Relaxed structures: amorphous Sn36Al34Zn25Si5 oxide

A learned potential made each cell by melting and quenching, and DFT then relaxed it at 0 K.

A cell of the glass, with its volume free (Al14O63Si2Sn14Zn10), relaxed in r2SCAN+rVV10:
103
Lattice="10.622 0 0 0 10.622 0 0 0 10.622" pbc="T T T"
O 6.935 7.576 0.043
O 9.942 8.068 0.006
O 2.52 1.145 0.093
O 8.247 5.264 0.066
O 8.684 10.586 0.21
Al 0.881 1.814 0.307
O 0.39 3.478 0.382
O 3.022 4.142 0.415
O 4.334 6.976 0.476
O 1.833 8.713 0.647
Zn 9.151 3.617 0.796
Al 1.375 4.837 0.93
O 4.883 9.439 1.032
Sn 6.47 5.867 1.134
Sn 4.201 0.859 1.179
O 6.353 0.63 1.454
O 0.064 0.908 1.525
O 0.069 5.872 1.616
Zn 0.439 7.806 1.79
Sn 3.407 8.289 1.907
Al 9.064 0.224 1.982
Zn 3.797 3.974 2.207
O 4.684 2.288 2.448
O 5.192 5.196 2.476
Al 6.081 9.574 2.534
O 3.075 10.526 2.648
O 8.813 3.904 2.69
O 1.914 4.224 2.664
O 7.826 9.326 2.697
O 7.527 6.206 2.873
O 8.183 1.448 2.976
Al 6.359 1.707 3.076
O 2.046 7.515 3.057
Zn 1.003 0.643 3.182
Sn 9.462 5.726 3.175
O 5.129 8.163 3.214
O 9.833 7.671 3.433
O 9.957 10.17 3.466
O 5.616 0.179 3.794
O 0.258 2.486 3.821
Al 9.105 2.655 3.892
Si 8.954 8.968 3.864
Si 1.247 3.774 4.091
Zn 6.267 4.915 4.062
O 6.421 2.977 4.33
O 0.156 4.957 4.548
Sn 3.732 0.294 4.646
O 1.749 0.466 4.904
Zn 1.958 7.689 4.961
Al 4.876 7.777 4.98
O 2.431 3.456 5.113
O 3.556 9.039 5.185
O 5.877 6.266 5.441
O 8.45 8.888 5.403
O 8.784 3.217 5.534
O 3.508 6.684 5.641
O 0.43 8.508 5.893
O 7.244 0.988 6.022
O 4.368 1.617 6.016
Al 5.956 2.509 6.011
O 9.044 6.184 5.957
O 4.932 4.012 6.296
Al 9.666 4.539 6.37
O 5.746 8.659 6.39
Sn 0.773 10.395 6.547
Al 3.327 3.205 6.599
Zn 7.237 6.803 6.61
O 10.184 1.298 6.699
Al 4.513 5.699 6.713
Al 9.698 7.683 6.727
Al 8.486 2.036 7.015
O 0.654 4.298 7.003
Sn 7.222 9.86 6.979
Zn 3.574 8.634 7.251
O 2.602 10.425 7.255
O 6.719 2.703 7.652
Zn 1.489 5.775 7.703
O 3.28 4.847 7.807
O 8.319 8.321 7.784
O 2.122 7.56 7.896
O 2.572 2.385 7.997
Zn 0.508 2.715 8.035
O 9.055 3.58 7.971
O 7.439 5.908 8.288
O 10.268 6.811 8.272
O 8.318 0.645 8.355
O 4.785 6.811 8.365
O 0.135 9.577 8.454
Sn 3.299 0.76 8.84
O 6.365 9.81 8.94
Sn 7.304 4.062 9.019
O 3.694 9.402 9.204
Al 9.712 0.071 9.341
O 0.198 1.398 9.405
Sn 8.629 7.009 9.54
Sn 1.068 7.98 9.514
Sn 3.75 5.431 9.718
Sn 5.258 8.31 9.752
O 4.965 1.355 9.904
Sn 6.971 0.823 10.061
O 1.747 6.055 10.111
O 5.666 4.731 10.167
O 7.689 2.656 10.435

A cell of the glass, with its volume free (Al12O60Si2Sn14Zn10), relaxed in r2SCAN+rVV10:
98
Lattice="10.7068 0 0 0 10.7068 0 0 0 10.7068" pbc="T T T"
Sn 0.284 9.922 0.013
Zn 8.95 4.269 0.147
Sn 3.761 4.957 0.098
Al 0.609 5.498 0.229
O 4.877 6.639 0.182
Sn 7.507 9.487 0.176
O 1.891 0.319 0.392
O 3.337 3.129 0.492
O 7.258 7.544 0.633
O 7.099 5.043 0.748
O 4.258 0.611 0.798
O 2.126 6.048 0.99
O 9.92 5.629 1.23
O 3.24 8.839 1.441
O 7.355 0.268 1.479
Al 7.902 1.974 1.529
Zn 9.103 7.271 1.527
O 10.148 0.083 1.739
Al 2.978 10.636 1.848
O 0.288 8.346 1.886
Sn 6.129 6.347 1.967
Zn 5.611 0.641 2.142
O 4.795 4.807 2.132
O 6.308 2.532 2.259
Sn 2.013 7.532 2.431
O 9.052 2.627 2.722
O 2.01 1.032 2.866
O 8.4 8.723 2.889
Al 9.995 9.383 3.045
Sn 0.059 1.564 3.117
Si 5.285 3.534 3.061
O 5.728 7.877 3.242
O 4.246 0.019 3.312
O 7.722 6.191 3.331
Zn 8.288 4.33 3.721
O 3.119 6.49 3.663
O 4.032 2.845 3.754
O 2.17 9.076 3.829
Al 7.368 7.839 4.008
Al 3.249 1.345 4.099
Zn 4.223 8.865 4.052
O 10.494 10.624 4.237
O 6.178 4.17 4.288
O 0.861 2.634 4.529
O 10.445 8.232 4.628
O 0.59 5.483 4.797
Al 0.945 9.506 5.032
O 9.122 3.906 5.347
Sn 2.556 5.888 5.449
Al 0.232 3.855 5.569
Al 10.628 6.872 5.688
O 7.096 8.288 5.698
O 3.249 1.008 5.778
Al 5.633 4.635 5.898
O 3.947 8.675 5.915
O 4.48 5.971 6.056
O 2.06 4.177 6.451
O 1.495 7.188 6.542
Zn 3.225 2.607 6.745
O 1.167 10.05 6.67
O 6.837 5.396 6.824
O 9.458 6.327 6.79
O 8.963 0.454 6.916
O 5.097 3.282 6.925
Zn 3.164 10.171 6.939
Sn 5.317 7.75 6.981
Sn 8.583 4.568 7.194
Sn 7.804 9.554 7.212
O 5.844 9.923 7.336
O 10.442 3.629 7.395
Al 10.433 10.388 7.591
O 9.576 8.804 7.764
O 7.51 2.959 8.047
Si 5.91 3.137 8.365
O 6.765 7.617 8.415
O 2.315 2.308 8.47
Zn 1.983 7.105 8.453
O 3.901 7.69 8.486
Sn 1.253 4.036 8.613
Zn 9.62 7.097 8.639
Al 5.604 0.001 8.917
O 3.709 10.515 8.867
Zn 8.712 1.512 8.978
O 2.846 5.189 9.032
O 5.322 1.783 9.077
O 8.517 5.416 9.147
O 10.481 0.422 9.181
O 7.479 10.615 9.178
O 5.527 4.431 9.313
O 0.462 6.137 9.262
Sn 6.699 6.089 9.736
O 1.656 8.628 9.815
Sn 3.217 1.523 10.058
Sn 3.676 8.785 10.143
O 5.569 9.469 10.26
O 0.489 3.805 10.436
O 9.351 8.739 10.57
O 8.423 2.448 10.669

A cell of the glass, with its volume free (Al14O62Si2Sn14Zn9), relaxed in r2SCAN+rVV10:
101
Lattice="10.6284 0 0 0 10.6284 0 0 0 10.6284" pbc="T T T"
Zn 4.335 0.68 0.183
O 9.03 3.919 0.272
O 2.276 4.161 0.273
Sn 0.304 4.573 0.458
Zn 7.064 4.764 0.512
O 9.479 7.017 0.544
O 10.178 0.146 0.639
O 1.124 8.566 0.725
O 4.356 2.746 0.829
Sn 9.379 2.024 0.933
O 7.05 6.576 1.244
Al 6.059 8.671 1.237
Al 2.465 2.741 1.429
O 2.551 1.021 1.504
O 0.565 2.746 1.468
Al 2.565 7.799 1.517
O 5.405 10.379 1.516
Si 8.356 7.338 1.734
O 7.822 8.894 1.676
O 6.744 3.43 1.817
Sn 1.181 10.284 1.76
O 0.296 5.238 2.294
Al 5.066 3.603 2.357
O 8.41 1.517 2.528
O 3.058 6.465 2.47
O 2.776 9.242 2.604
O 5.152 8.14 2.663
O 3.254 3.44 2.877
Zn 8.382 10.273 2.925
O 10.449 10.045 3.211
Zn 2.084 5.042 3.325
O 5.216 5.152 3.323
O 8.874 7.072 3.252
Al 7.334 2.665 3.378
Sn 4.637 10.101 3.364
Al 4.5 6.72 3.475
O 5.521 2.586 3.827
O 8.173 4.263 3.973
Sn 9.873 5.461 4.033
O 6.619 10.294 4.08
O 3.417 0.957 4.338
O 0.957 6.446 4.299
Al 3.821 2.716 4.532
Zn 6.485 5.211 4.737
Al 0.025 9.993 4.946
O 8.1 1.899 4.994
O 2.222 3.766 5.005
O 6.302 7.193 4.977
O 3.666 6.844 5.139
Zn 8.101 7.827 5.075
O 4.104 9.426 5.231
O 10.204 3.785 5.309
O 0.89 0.896 5.355
O 8.99 9.549 5.38
Al 0.924 2.669 5.528
Al 1.948 7.227 5.464
O 1.433 8.985 5.496
Al 2.603 10.452 5.536
Al 8.475 3.434 5.787
Sn 7.405 0.19 5.872
O 9.322 6.399 5.876
O 4.024 3.087 6.34
O 7.135 4.433 6.313
Sn 5.002 7.984 6.329
O 6.289 1.686 6.759
O 1.615 5.98 6.781
Al 2.68 4.31 6.855
O 6.35 9.398 6.942
O 2.959 0.364 7.151
O 1.303 3.087 7.226
Sn 4.484 1.497 7.535
Sn 10.382 6.024 7.511
O 8.94 3.101 7.576
O 8.399 0.455 7.71
O 5.821 6.805 7.782
O 3.449 8.066 7.912
Zn 6.954 5.259 7.974
Al 10.543 3.109 8.292
O 3.576 5.055 8.268
O 0.647 9.938 8.38
Sn 7.311 2.063 8.542
O 8.607 6.306 8.664
Zn 1.882 0.961 8.815
O 0.171 7.447 8.925
Zn 6.509 9.541 8.868
O 3.385 2.285 8.994
O 0.213 4.699 8.998
O 5.671 0.763 9.116
O 6.355 3.714 9.151
Sn 4.532 6.901 9.289
Sn 1.946 8.682 9.308
Sn 9.636 10.623 9.266
O 0.124 1.784 9.352
O 8.541 8.9 9.443
Si 9.268 7.466 9.616
Sn 4.125 3.921 9.832
O 2.888 10.296 9.924
O 8.181 1.24 10.145
O 5.654 8.407 10.167
O 2.962 7.308 10.448
O 5.111 5.47 10.577

A cell of the glass, with its volume free (Al14O63Si2Sn14Zn10), relaxed in r2SCAN+rVV10:
103
Lattice="10.7271 0 0 0 10.7271 0 0 0 10.7271" pbc="T T T"
Al 9.662 1.873 0.006
O 2.1 7.551 0.194
Sn 2.088 3.082 0.315
O 4.006 4.051 0.338
Al 6.943 3.282 0.413
O 6.667 9.873 0.675
O 10.439 8.18 0.836
O 0.267 2.64 0.884
Sn 8.703 9.23 0.867
O 8.498 2.765 0.96
Sn 3.149 5.934 1.018
O 5.709 2.189 1.09
O 6.733 4.824 1.169
O 4.747 7.173 1.162
O 7.418 7.419 1.271
Sn 2.734 0.335 1.65
Al 6.075 0.511 1.615
Al 1.185 7.928 1.832
Si 7.496 5.955 2.017
O 3.005 2.399 2.069
Al 4.593 3.364 2.056
Zn 9.736 3.84 2.173
O 2.322 9.218 2.235
O 1.49 6.181 2.264
O 4.553 0.03 2.362
O 9.061 5.734 2.383
O 1.057 0.651 2.621
O 9.086 9.58 2.704
O 7.279 0.788 2.848
O 3.786 4.866 2.766
Zn 5.284 7.524 3.141
O 6.674 6.155 3.446
O 0.502 8.104 3.526
O 5.57 3.326 3.624
O 0.36 3.897 3.629
Zn 9.415 7.372 3.623
O 6.19 9.232 3.708
Zn 1.318 2.23 3.794
Al 7.8 9.896 3.844
Al 0.915 5.596 3.867
Al 4.602 9.964 4.046
Sn 1.215 9.872 4.1
O 3.91 8.315 4.224
Sn 6.937 2.043 4.366
O 8.201 3.728 4.355
Al 3.527 4.56 4.55
O 3.003 0.035 4.63
O 8.453 8.492 4.827
O 0.334 0.748 4.926
O 5.41 0.765 4.994
O 2.933 2.899 4.993
O 2.266 5.74 4.981
O 10.288 6.048 4.971
Sn 6.624 4.857 5.057
O 8.041 0.46 5.166
Zn 9.842 4.219 5.633
O 4.765 5.192 5.586
Zn 2.929 7.508 5.608
Al 9.623 0.754 5.827
Sn 3.752 1.359 5.979
O 1.283 8.853 6.058
O 6.56 2.952 6.272
O 6.86 6.423 6.343
Al 7.844 7.876 6.288
Zn 0.167 7.176 6.431
O 9.577 2.337 6.552
Zn 6.383 10.695 6.724
O 4.502 10.225 6.905
O 0.704 4.011 7.024
O 9.87 10.247 6.999
O 9.175 7.383 7.348
O 3.828 7.716 7.34
O 7.204 9.091 7.339
O 8.503 4.599 7.438
Zn 5.108 6.247 7.411
Al 0.878 9.859 7.539
O 1.168 0.959 7.593
Al 0.236 2.495 7.83
O 3.915 1.867 7.924
Sn 7.922 2.745 7.859
Si 3.968 9.169 8.043
O 7.495 0.813 8.114
O 1.215 6.673 8.066
O 3.898 4.907 8.234
Sn 1.953 4.85 8.313
O 2.544 9.91 8.439
Sn 8.254 6.167 8.634
Sn 8.696 9.904 8.558
Al 2.538 1.054 8.756
Zn 4.804 3.41 8.942
O 0.007 9.078 8.915
O 1.741 2.834 9.035
O 9.668 2.448 9.067
O 6.34 6.481 9.153
O 6.67 3.313 9.389
O 4.85 9.108 9.388
Sn 0.407 7.337 9.824
O 8.099 8.43 9.79
O 9.716 5.927 9.903
O 9.238 0.148 10.449
O 1.73 5.032 10.41
O 2.681 1.059 10.525
Sn 6.046 8.027 10.521

A cell of the glass, with its volume free (Al12O60Si2Sn14Zn10), relaxed in r2SCAN+rVV10:
98
Lattice="10.571 0 0 0 10.571 0 0 0 10.571" pbc="T T T"
O 2.91 8.271 0.003
Al 2.547 6.592 0.161
Zn 4.766 8.767 0.224
O 5.062 2.903 0.283
O 9.679 6.803 0.25
Sn 7.65 7.57 0.365
Zn 5.331 4.862 0.824
O 4.181 10.492 0.974
O 2.566 3.983 1.161
O 9.03 1.092 1.38
Al 5.171 1.35 1.414
O 5.877 7.642 1.405
Zn 0.071 0 1.565
Al 2.334 2.261 1.749
O 1.79 6.436 1.763
Sn 10.529 7.309 1.981
O 7.96 3.815 2.084
O 1.712 0.711 2.247
O 8.577 7.943 2.315
Al 8.046 2.129 2.409
Zn 2.833 9.753 2.44
O 3.994 2.174 2.518
O 4.438 5.504 2.452
O 6.498 1.3 2.602
O 0.638 9.01 2.684
O 1.218 3.229 3.03
Sn 2.578 4.892 3.012
O 10.016 5.738 3.057
Al 8.381 4.998 3.227
Sn 5.21 7.257 3.227
O 3.528 8.336 3.448
O 6.305 8.846 3.831
O 7.191 6.143 3.941
O 8.768 1.986 4.041
Al 4.735 2.591 4.065
Zn 6.564 0.131 4.209
Sn 8.09 8.188 4.349
Sn 0.123 2.411 4.483
O 6.173 3.535 4.453
O 1.903 6.013 4.562
Zn 0.501 9.36 4.642
O 3.468 3.713 4.66
O 9.185 4.35 4.777
O 4.956 1.016 4.875
O 9.957 7.734 4.946
O 0.744 0.645 5.026
Sn 0.011 5.849 5.084
O 4.799 6.52 5.112
O 8.368 10.112 5.062
Zn 3.114 7.534 5.226
Sn 7.672 3.045 5.596
Al 6.364 5.97 5.709
O 1.019 3.565 5.908
O 7.355 7.403 6.082
O 1.788 8.701 6.067
Al 2.777 3.427 6.266
O 6.971 1.398 6.604
O 3.141 1.748 6.649
O 9.399 2.461 6.586
O 7.259 4.707 6.617
Zn 1.73 0.481 6.749
Sn 4.923 0.732 6.849
Sn 8.787 0.472 6.919
O 5.415 9.421 6.901
O 0.067 5.573 7.042
Al 10.387 3.763 7.419
O 0.078 0.036 7.592
O 3.339 4.323 7.734
O 2.959 7.17 7.715
Si 1.991 8.463 7.697
O 5.702 6.253 7.779
Sn 6.779 8.259 7.774
O 8.489 9.319 7.842
Al 4.03 5.915 8.213
O 2.649 9.863 8.2
O 0.988 3.036 8.504
O 0.52 8.126 8.491
O 4.797 1.355 8.707
Sn 7.338 5.045 8.664
O 8.255 6.897 8.673
O 6.7 3.197 8.772
O 9.296 4.424 8.766
Sn 10.223 6.28 8.931
Al 9.963 9.57 9.016
O 8.957 1.018 9.074
Zn 0.329 1.483 9.383
Si 5.841 2.171 9.608
Sn 2.464 3.795 9.678
O 1.402 5.624 9.7
O 6.277 8.505 9.656
O 3.886 5.563 9.987
Zn 2.602 10.372 10.135
O 0.572 10.29 10.23
Al 8.215 0.429 10.534
O 2.266 1.909 10.465
O 8.732 9.298 10.461
O 6.57 1.027 10.561
O 6.917 5.618 10.561

A cell of the glass, with its volume free (Al14O63Si2Sn14Zn10), relaxed in r2SCAN+rVV10:
103
Lattice="10.7785 0 0 0 10.7785 0 0 0 10.7785" pbc="T T T"
O 1.039 4.248 0.01
O 8.051 0.296 0.249
Zn 3.784 5.138 0.21
O 2.386 6.611 0.231
O 2.185 1.725 0.351
O 7.174 6.29 0.525
O 9.037 8.8 0.509
O 9.538 2.398 0.93
Sn 3.808 0.583 1.395
Sn 0.517 1.214 1.366
Sn 10.275 4.201 1.447
Sn 7.566 1.916 1.56
O 10.293 6.286 1.606
Zn 1.331 7.32 1.674
O 4.382 4.878 2.014
Sn 6.132 5.867 2.144
O 1.916 10.677 2.134
O 6.102 0.735 2.201
O 6.815 3.802 2.175
O 5.235 7.597 2.197
Sn 9.199 9.222 2.494
O 0.637 2.923 2.621
O 10.029 0.3 2.708
O 3.802 2.087 2.738
O 0.252 8.477 2.89
O 4.303 10.117 3.05
O 2.553 7.168 3.137
O 8.417 7.503 3.093
O 9.101 4.659 3.16
Al 4.155 3.686 3.292
Al 9.845 6.274 3.478
O 8.232 2.002 3.602
O 7.867 10.136 3.728
Al 6.051 10.459 3.724
O 0.631 5.405 3.807
Sn 4.15 8.174 3.792
Sn 1.26 9.978 3.938
Sn 7.49 3.809 4.08
O 6.718 5.859 4.099
Al 1.021 3.662 4.181
O 2.727 4.194 4.205
Al 9.033 0.602 4.372
Zn 3.735 1.111 4.428
Al 2.291 5.95 4.378
O 5.416 3.834 4.558
O 5.912 8.77 4.602
O 1.795 1.009 4.686
O 10.262 10.101 4.924
Sn 7.56 7.664 5.044
O 4.037 6.457 5.113
O 2.667 9.103 5.064
O 5.52 0.605 5.186
O 9.484 6.754 5.19
Al 5.446 5.393 5.551
O 0.525 3.126 5.8
O 7.803 3.708 6.035
O 1.595 6.26 6.008
O 8.805 0.94 6.162
O 3.624 2.088 6.359
O 6.652 6.473 6.447
Al 10.689 6.673 6.522
O 8.115 8.958 6.493
Sn 1.707 1.704 6.649
Al 4.966 1.035 6.804
Sn 9.869 9.953 6.925
Al 7.958 2.239 7.008
Zn 2.07 9.126 7.031
O 4.605 4.824 7.052
O 0.199 8.297 7.073
Zn 8.039 5.385 7.246
Sn 3.161 6.141 7.306
O 0.941 10.763 7.285
O 9.911 5.472 7.53
O 6.315 1.827 7.714
Zn 10.695 3.769 7.708
O 4.01 0.029 7.942
O 3.248 7.971 8.005
Zn 7.284 8.851 8.21
O 1.294 2.577 8.423
O 8.948 2.785 8.353
Zn 5.155 3.651 8.526
O 1.913 5.248 8.51
O 8.969 10.011 8.792
O 6.917 4.657 8.851
O 7.804 7.194 9.054
O 6.029 9.846 9.211
Si 4.505 10.423 9.438
Zn 6.72 0.951 9.639
Al 6.48 6.193 9.645
Al 8.157 3.622 9.671
O 4.793 6.364 9.742
O 3.778 3.6 9.83
O 0.026 7.116 9.802
Al 2.131 3.023 9.912
Al 1.186 5.856 9.939
Zn 3.54 7.826 9.997
O 4.781 0.97 10.402
Si 9.268 10.23 10.373
O 7.021 2.644 10.539
O 9.172 4.756 10.533
O 3.561 9.636 10.508
Sn 9.096 6.813 10.627
O 10.734 10.739 10.693
